Relaxed structures: Fm-3m KF(100) on Pm-3m Mg3NF3(100)

5 cells of KF(100) on 4 of Mg3NF3(100), with [031] along [010]; the film is strained by +0.2% and +0.2% in the plane and +0.2% along its normal. The learned potential PET-MAD placed the film on the substrate, for up to three pairs of terminations. DFT then relaxed up to 6 Å on each side of the interface, with the rest of the substrate held and the rest of the film rigid, and the same atoms of each slab alone.

The interface (95 F, 35 K, 60 Mg and 20 N atoms), relaxed in r2SCAN+rVV10:
210
Lattice="8.3625 0 0 0 8.3625 0 0 0 51.2" pbc="T T F"
F 4.177 4.178 6.819
F 8.358 4.178 6.819
F 4.177 8.36 6.819
F 8.358 8.36 6.819
Mg 4.176 2.087 7.029
Mg 8.357 2.087 7.029
Mg 2.086 4.178 7.029
Mg 6.267 4.178 7.029
Mg 4.176 6.269 7.029
Mg 8.357 6.269 7.029
Mg 2.086 8.359 7.029
Mg 6.267 8.359 7.029
N 2.085 2.088 7.067
N 6.266 2.088 7.067
N 2.085 6.269 7.067
N 6.266 6.269 7.067
Mg 2.087 2.088 9.159
F 4.178 2.087 9.166
Mg 6.268 2.088 9.159
F 8.359 2.087 9.166
F 2.086 4.179 9.167
F 6.267 4.179 9.167
Mg 2.087 6.269 9.159
F 4.178 6.269 9.166
Mg 6.268 6.269 9.159
F 8.359 6.269 9.166
F 2.086 8.36 9.167
F 6.267 8.36 9.167
F 0 0 11.273
F 4.181 0 11.273
N 2.09 2.09 11.268
Mg 4.18 2.089 11.261
N 6.271 2.09 11.268
Mg 8.361 2.089 11.261
F 0 4.181 11.273
Mg 2.091 4.18 11.26
F 4.181 4.181 11.273
Mg 6.272 4.18 11.26
N 2.09 6.271 11.268
Mg 4.18 6.27 11.261
N 6.271 6.271 11.268
Mg 8.361 6.27 11.261
Mg 2.091 8.361 11.26
Mg 6.272 8.361 11.26
F 2.091 0 13.363
F 6.272 0 13.363
F 0 2.091 13.363
Mg 2.091 2.091 13.363
F 4.181 2.091 13.363
Mg 6.272 2.091 13.363
F 2.091 4.181 13.363
F 6.272 4.181 13.363
F 0 6.272 13.363
Mg 2.091 6.272 13.363
F 4.181 6.272 13.363
Mg 6.272 6.272 13.363
F 0 0 15.454
Mg 2.091 0 15.454
F 4.181 0 15.454
Mg 6.272 0 15.454
Mg 0 2.091 15.454
N 2.091 2.091 15.454
Mg 4.181 2.091 15.454
N 6.272 2.091 15.454
F 0 4.181 15.454
Mg 2.091 4.181 15.454
F 4.181 4.181 15.454
Mg 6.272 4.181 15.454
Mg 0 6.272 15.454
N 2.091 6.272 15.454
Mg 4.181 6.272 15.454
N 6.272 6.272 15.454
F 2.091 0 17.544
F 6.272 0 17.544
F 0 2.091 17.544
Mg 2.091 2.091 17.544
F 4.181 2.091 17.544
Mg 6.272 2.091 17.544
F 2.091 4.181 17.544
F 6.272 4.181 17.544
F 0 6.272 17.544
Mg 2.091 6.272 17.544
F 4.181 6.272 17.544
Mg 6.272 6.272 17.544
F 0 0 19.635
Mg 2.091 0 19.635
F 4.181 0 19.635
Mg 6.272 0 19.635
Mg 0 2.091 19.635
N 2.091 2.091 19.635
Mg 4.181 2.091 19.635
N 6.272 2.091 19.635
F 0 4.181 19.635
Mg 2.091 4.181 19.635
F 4.181 4.181 19.635
Mg 6.272 4.181 19.635
Mg 0 6.272 19.635
N 2.091 6.272 19.635
Mg 4.181 6.272 19.635
N 6.272 6.272 19.635
F 6.274 0.01 21.737
Mg 2.073 2.088 21.737
F 4.172 2.093 21.737
Mg 6.27 2.109 21.737
F 8.353 2.095 21.738
F 2.086 4.171 21.738
F 6.277 4.191 21.738
F 0.009 6.268 21.738
Mg 2.092 6.254 21.736
F 4.191 6.27 21.736
Mg 6.291 6.274 21.737
F 2.089 8.353 21.736
F 0 0.001 23.832
F 4.181 0.001 23.819
Mg 6.277 0.019 23.822
N 2.068 2.077 23.838
Mg 4.162 2.096 23.823
N 6.259 2.115 23.839
F 4.182 4.181 23.832
N 2.104 6.249 23.836
Mg 4.2 6.268 23.821
N 6.295 6.285 23.837
Mg 2.086 8.343 23.823
Mg 8.345 2.093 23.861
F 0 4.181 23.869
Mg 2.088 4.164 23.861
Mg 6.275 4.199 23.863
Mg 0.018 6.269 23.863
F 6.254 0.066 25.887
Mg 2.061 1.996 25.923
F 4.117 2.079 25.894
Mg 6.178 2.119 25.925
Mg 2.186 6.241 25.922
F 4.247 6.289 25.884
Mg 6.299 6.367 25.923
F 2.103 8.298 25.892
F 8.322 2.071 25.994
F 2.113 4.141 25.981
F 6.252 4.221 25.998
F 0.04 6.291 25.988
K 4.194 0.002 27.569
F 2.179 1.645 27.931
F 5.836 2.031 27.936
F 2.56 6.351 27.923
F 6.213 6.725 27.927
K 2.697 3.953 28.421
K 8.173 1.748 28.486
K 6.034 4.411 28.508
K 0.265 6.772 28.453
F 0.166 4.238 28.837
K 1.831 0.951 31.037
K 3.34 6.005 31.017
F 7.638 1.646 31.094
K 5.127 2.457 31.064
F 2.681 3.453 31.093
F 5.836 5.006 31.093
F 0.828 6.855 31.093
K 6.643 7.526 31.053
F 4.235 0.049 31.153
K 0.095 4.247 31.237
K 4.244 0.056 33.736
F 1.735 0.892 33.736
K 7.588 1.729 33.736
F 5.08 2.565 33.736
K 2.571 3.401 33.736
F 0.062 4.237 33.736
K 5.916 5.074 33.736
F 3.407 5.91 33.736
K 0.899 6.746 33.736
F 6.752 7.582 33.736
F 4.244 0.056 36.379
K 1.735 0.892 36.379
F 7.588 1.729 36.379
K 5.08 2.565 36.379
F 2.571 3.401 36.379
K 0.062 4.237 36.379
F 5.916 5.074 36.379
K 3.407 5.91 36.379
F 0.899 6.746 36.379
K 6.752 7.582 36.379
K 4.244 0.056 39.022
F 1.735 0.892 39.022
K 7.588 1.729 39.022
F 5.08 2.565 39.022
K 2.571 3.401 39.022
F 0.062 4.237 39.022
K 5.916 5.074 39.022
F 3.407 5.91 39.022
K 0.899 6.746 39.022
F 6.752 7.582 39.022
F 4.244 0.06 41.678
K 1.744 0.9 41.666
F 7.589 1.733 41.678
K 5.089 2.573 41.666
F 2.572 3.405 41.678
K 0.071 4.245 41.666
F 5.917 5.078 41.678
K 3.417 5.918 41.666
F 0.899 6.75 41.678
K 6.761 7.59 41.666
K 4.243 0.056 44.311
F 1.733 0.892 44.29
K 7.588 1.729 44.311
F 5.078 2.564 44.29
K 2.571 3.401 44.311
F 0.06 4.237 44.29
K 5.916 5.074 44.311
F 3.405 5.909 44.29
K 0.898 6.746 44.311
F 6.75 7.582 44.29

The strained slab of Fm-3m KF(100) alone (35 F and 35 K atoms), relaxed in r2SCAN+rVV10:
70
Lattice="8.3625 0 0 0 8.3625 0 0 0 30.24" pbc="T T F"
K 4.242 0.053 7.188
F 1.733 0.889 7.205
K 7.587 1.725 7.188
F 5.078 2.561 7.205
K 2.57 3.398 7.188
F 0.06 4.234 7.205
K 5.915 5.07 7.188
F 3.405 5.906 7.205
K 0.897 6.743 7.188
F 6.75 7.579 7.205
F 4.241 0.053 9.827
K 1.734 0.889 9.836
F 7.586 1.725 9.827
K 5.079 2.561 9.836
F 2.569 3.398 9.827
K 0.061 4.234 9.836
F 5.914 5.07 9.827
K 3.406 5.906 9.836
F 0.896 6.743 9.827
K 6.751 7.579 9.836
K 4.242 0.052 12.477
F 1.734 0.888 12.477
K 7.588 1.725 12.477
F 5.079 2.561 12.477
K 2.57 3.397 12.477
F 0.061 4.234 12.477
K 5.915 5.07 12.477
F 3.406 5.906 12.477
K 0.897 6.742 12.477
F 6.751 7.579 12.477
F 4.242 0.052 15.12
K 1.734 0.888 15.12
F 7.588 1.725 15.12
K 5.079 2.561 15.12
F 2.57 3.397 15.12
K 0.061 4.234 15.12
F 5.915 5.07 15.12
K 3.406 5.906 15.12
F 0.897 6.742 15.12
K 6.751 7.579 15.12
K 4.242 0.052 17.763
F 1.734 0.888 17.763
K 7.588 1.725 17.763
F 5.079 2.561 17.763
K 2.57 3.397 17.763
F 0.061 4.234 17.763
K 5.915 5.07 17.763
F 3.406 5.906 17.763
K 0.897 6.742 17.763
F 6.751 7.579 17.763
F 4.243 0.057 20.419
K 1.743 0.896 20.407
F 7.588 1.729 20.419
K 5.088 2.569 20.407
F 2.571 3.402 20.419
K 0.07 4.241 20.407
F 5.916 5.074 20.419
K 3.416 5.914 20.407
F 0.898 6.747 20.419
K 6.761 7.586 20.407
F 1.732 0.888 23.031
F 5.077 2.56 23.031
F 0.059 4.233 23.031
F 3.404 5.905 23.031
F 6.749 7.578 23.031
K 4.242 0.053 23.052
K 7.587 1.725 23.052
K 2.57 3.398 23.052
K 5.915 5.07 23.052
K 0.897 6.743 23.052

The interface (95 F, 35 K, 60 Mg and 20 N atoms), relaxed in r2SCAN+rVV10:
210
Lattice="8.3625 0 0 0 8.3625 0 0 0 51.2" pbc="T T F"
F 4.176 2.088 6.701
F 8.357 2.088 6.701
F 2.084 4.179 6.7
F 6.266 4.179 6.7
F 4.176 6.27 6.701
F 8.357 6.27 6.701
F 2.084 8.361 6.7
F 6.266 8.361 6.7
Mg 2.087 2.087 6.77
Mg 6.268 2.087 6.77
Mg 2.087 6.268 6.77
Mg 6.268 6.268 6.77
N 2.087 2.088 8.823
Mg 4.178 2.087 8.798
N 6.268 2.088 8.823
Mg 8.359 2.087 8.798
Mg 2.085 4.179 8.796
F 4.178 4.179 8.835
Mg 6.267 4.179 8.796
F 8.359 4.179 8.835
N 2.087 6.269 8.823
Mg 4.178 6.269 8.798
N 6.268 6.269 8.823
Mg 8.359 6.269 8.798
Mg 2.085 8.36 8.796
F 4.178 8.361 8.835
Mg 6.267 8.36 8.796
F 8.359 8.361 8.835
Mg 2.089 2.089 10.914
F 4.179 2.089 10.915
Mg 6.271 2.089 10.914
F 8.36 2.089 10.915
F 2.087 4.18 10.915
F 6.268 4.18 10.915
Mg 2.089 6.271 10.914
F 4.179 6.271 10.915
Mg 6.271 6.271 10.914
F 8.36 6.271 10.915
F 2.087 8.361 10.915
F 6.268 8.361 10.915
F 0 0 13.01
Mg 2.091 0 13.01
F 4.181 0 13.01
Mg 6.272 0 13.01
Mg 0 2.091 13.01
N 2.091 2.091 13.01
Mg 4.181 2.091 13.01
N 6.272 2.091 13.01
F 0 4.181 13.01
Mg 2.091 4.181 13.01
F 4.181 4.181 13.01
Mg 6.272 4.181 13.01
Mg 0 6.272 13.01
N 2.091 6.272 13.01
Mg 4.181 6.272 13.01
N 6.272 6.272 13.01
F 2.091 0 15.101
F 6.272 0 15.101
F 0 2.091 15.101
Mg 2.091 2.091 15.101
F 4.181 2.091 15.101
Mg 6.272 2.091 15.101
F 2.091 4.181 15.101
F 6.272 4.181 15.101
F 0 6.272 15.101
Mg 2.091 6.272 15.101
F 4.181 6.272 15.101
Mg 6.272 6.272 15.101
F 0 0 17.192
Mg 2.091 0 17.192
F 4.181 0 17.192
Mg 6.272 0 17.192
Mg 0 2.091 17.192
N 2.091 2.091 17.192
Mg 4.181 2.091 17.192
N 6.272 2.091 17.192
F 0 4.181 17.192
Mg 2.091 4.181 17.192
F 4.181 4.181 17.192
Mg 6.272 4.181 17.192
Mg 0 6.272 17.192
N 2.091 6.272 17.192
Mg 4.181 6.272 17.192
N 6.272 6.272 17.192
F 2.091 0 19.282
F 6.272 0 19.282
F 0 2.091 19.282
Mg 2.091 2.091 19.282
F 4.181 2.091 19.282
Mg 6.272 2.091 19.282
F 2.091 4.181 19.282
F 6.272 4.181 19.282
F 0 6.272 19.282
Mg 2.091 6.272 19.282
F 4.181 6.272 19.282
Mg 6.272 6.272 19.282
Mg 2.087 0.005 21.378
F 4.188 0.001 21.365
F 8.354 0.002 21.392
Mg 0.013 2.091 21.401
N 2.098 2.094 21.391
Mg 4.18 2.093 21.365
N 6.277 2.084 21.383
Mg 2.091 4.186 21.412
F 4.187 4.182 21.372
Mg 6.273 4.179 21.367
F 8.358 4.182 21.42
Mg 0.001 6.274 21.407
N 2.085 6.279 21.395
Mg 4.169 6.271 21.369
N 6.267 6.272 21.385
Mg 6.274 8.358 21.357
F 4.202 2.076 23.448
F 4.165 6.284 23.446
F 2.109 0.019 23.466
Mg 2.215 2.01 23.531
F 0.025 2.058 23.476
Mg 6.197 2.05 23.474
F 2.134 4.195 23.497
F 6.231 4.173 23.462
Mg 6.154 6.28 23.485
F 8.334 6.32 23.494
Mg 2.17 6.392 23.535
F 6.238 8.344 23.524
Mg 0.031 2.113 25.441
Mg 6.264 4.161 25.438
Mg 2.094 4.208 25.463
Mg 8.33 6.285 25.473
N 6.316 2.073 25.594
F 8.35 4.19 25.562
N 6.229 6.238 25.634
Mg 6.246 8.329 25.575
N 2.12 2.133 25.686
N 2.042 6.298 25.679
F 8.323 0.014 25.922
F 4.197 4.164 25.924
Mg 2.051 0.06 26.115
Mg 4.273 2.122 26.09
Mg 4.11 6.205 26.115
F 4.208 8.361 26.228
F 1.899 0.326 28.211
F 4.725 2.287 28.195
F 3.776 5.846 28.192
K 7.498 1.482 28.433
K 2.354 2.993 28.509
K 6.117 4.956 28.525
K 1.029 6.324 28.546
F 0.039 3.898 28.808
K 4.447 8.187 28.799
F 6.929 7.413 28.871
K 1.728 0.615 31.197
F 7.6 1.48 31.225
K 5.112 2.325 31.216
F 2.615 3.115 31.206
K 3.476 5.63 31.209
K 0.087 3.978 31.314
F 5.928 4.805 31.251
F 1.019 6.469 31.261
K 6.845 7.308 31.335
F 4.253 8.175 31.329
F 1.777 0.627 33.904
K 7.631 1.463 33.904
F 5.122 2.299 33.904
K 2.614 3.136 33.904
F 0.105 3.972 33.904
K 5.959 4.808 33.904
F 3.45 5.644 33.904
K 0.941 6.481 33.904
F 6.795 7.317 33.904
K 4.286 8.153 33.904
K 1.777 0.627 36.546
F 7.631 1.463 36.546
K 5.122 2.299 36.546
F 2.614 3.136 36.546
K 0.105 3.972 36.546
F 5.959 4.808 36.546
K 3.45 5.644 36.546
F 0.941 6.481 36.546
K 6.795 7.317 36.546
F 4.286 8.153 36.546
F 1.777 0.627 39.189
K 7.631 1.463 39.189
F 5.122 2.299 39.189
K 2.614 3.136 39.189
F 0.105 3.972 39.189
K 5.959 4.808 39.189
F 3.45 5.644 39.189
K 0.941 6.481 39.189
F 6.795 7.317 39.189
K 4.286 8.153 39.189
K 1.787 0.635 41.833
F 7.632 1.468 41.846
K 5.132 2.307 41.833
F 2.614 3.14 41.846
K 0.114 3.98 41.833
F 5.959 4.812 41.846
K 3.459 5.652 41.833
F 0.942 6.485 41.846
K 6.804 7.325 41.833
F 4.287 8.158 41.846
F 1.775 0.626 44.457
K 7.631 1.464 44.478
F 5.12 2.299 44.457
K 2.613 3.136 44.478
F 0.103 3.971 44.457
K 5.958 4.809 44.478
F 3.448 5.644 44.457
K 0.941 6.481 44.478
F 6.793 7.316 44.457
K 4.286 8.153 44.478
